Relaxed structures: In0.625Al0.25Ga0.125As0.4375Sb0.5625/InAs0.875Sb0.125 on In0.875Al0.125As(001)

Each layer is strained to the substrate's lattice, and an alloy is one quasirandom cell.

Bulk In0.625Al0.25Ga0.125As0.4375Sb0.5625, strained in its (001) plane (4 Al, 7 As, 2 Ga, 10 In and 9 Sb atoms), relaxed in r2SCAN+rVV10:
32
Lattice="8.5334 0 0 0 8.5334 0 0 0 12.6571" pbc="T T T"
In 4.252 4.232 0.549
In 4.178 0.057 0.632
Al 0.011 4.087 0.624
In 0.081 0.162 0.751
Sb 2.063 4.214 2.229
Sb 6.467 4.204 2.236
As 2.172 0.06 2.329
Sb 6.355 0.045 2.373
In 2.102 6.462 3.851
In 2.202 2.087 3.975
In 6.452 6.347 4.015
In 6.309 2.178 4.131
Sb 0.05 2.122 5.719
As 4.195 2.224 5.654
Sb 4.213 6.297 5.659
Sb 0.079 6.416 5.78
In 4.181 0.108 7.193
Ga 4.148 4.135 7.186
Al 0.132 0.04 7.314
Al 0.14 4.232 7.287
As 2.17 4.134 8.699
Sb 6.37 4.162 8.67
As 2.08 0.126 8.795
Sb 6.474 0.108 8.771
In 2.17 6.374 10.138
Al 2.128 2.156 10.233
In 6.312 6.383 10.325
Ga 6.418 2.157 10.376
As 4.233 2.124 11.615
As 0.045 2.206 11.695
As 4.185 6.43 11.795
Sb 0.033 6.33 11.917

A superlattice of the two layers (5 Al, 30 As, 2 Ga, 41 In and 18 Sb atoms), relaxed in r2SCAN:
96
Lattice="8.5334 0 0 0 8.5334 0 0 0 37.7701" pbc="T T T"
In 4.291 4.29 0.645
Al 8.531 4.264 0.626
In 4.174 8.527 0.77
In 0.083 0.014 0.853
Sb 2.048 4.278 2.243
Sb 6.506 4.264 2.302
As 2.163 0.018 2.423
Sb 6.363 8.531 2.466
In 2.111 6.448 3.948
In 2.179 2.119 3.965
In 6.33 2.19 4.138
In 6.454 6.34 4.131
As 4.192 2.233 5.633
Sb 0.056 2.13 5.736
Sb 4.213 6.292 5.735
Sb 0.089 6.416 5.852
In 4.183 0.133 7.202
Ga 4.15 4.114 7.203
Al 0.136 0.056 7.336
Al 0.144 4.221 7.312
As 2.173 4.125 8.7
Sb 6.373 4.153 8.666
As 2.085 0.134 8.799
Sb 6.477 0.115 8.778
In 2.166 6.369 10.12
Al 2.128 2.16 10.218
In 6.316 6.374 10.312
Ga 6.423 2.166 10.367
As 4.23 2.133 11.571
As 0.054 2.223 11.665
As 4.182 6.418 11.762
Sb 0.038 6.311 11.902
In 4.185 0.065 13.21
In 4.232 4.22 13.169
In 0.083 0.172 13.337
Al 0.029 4.072 13.277
Sb 6.448 4.167 14.835
As 2.178 0.087 14.883
Sb 6.356 0.06 14.928
Sb 2.079 4.187 14.895
In 2.115 6.513 16.401
In 6.439 6.352 16.528
In 2.231 2.028 16.622
In 6.27 2.149 16.734
Sb 4.23 6.407 18.177
Sb 0.056 6.452 18.244
Sb 0.022 2.083 18.283
As 4.209 2.088 18.32
In 4.14 4.205 19.838
In 4.267 0.025 19.939
In 0.132 4.275 19.92
In 8.519 8.527 20.073
As 6.356 0.001 21.541
As 2.162 4.262 21.543
Sb 6.377 4.271 21.461
As 2.165 8.529 21.529
In 2.153 2.123 23.063
In 6.378 2.074 23.126
In 2.154 6.404 23.07
In 6.374 6.466 23.137
As 0.014 2.122 24.578
As 4.25 2.124 24.646
As 0.013 6.408 24.609
As 4.247 6.409 24.658
In 0.005 0.02 26.124
In -0.001 4.245 26.111
In 4.256 0.003 26.182
In 4.266 4.264 26.168
As 2.108 0.025 27.664
As 6.419 0.023 27.67
As 2.111 4.241 27.672
As 6.42 4.242 27.671
In 2.051 6.412 29.136
In 2.131 2.119 29.23
In 6.398 2.132 29.247
In 6.485 6.4 29.156
As 0.009 2.119 30.76
As 4.252 2.098 30.783
As 0.013 6.423 30.758
Sb 4.256 6.422 30.779
In 0.065 4.269 32.246
In 0.005 0.009 32.322
In 4.176 4.172 32.356
In 4.265 0.08 32.463
As 2.085 0.018 33.925
As 6.45 0.022 33.923
As 2.087 4.255 33.905
Sb 6.422 4.261 33.942
In 2.091 6.396 35.432
In 2.089 2.144 35.459
In 6.439 6.509 35.544
In 6.443 2.041 35.569
As 4.233 6.453 36.944
As 4.236 2.098 36.975
As 0.033 2.176 37.099
As 0.031 6.364 37.092
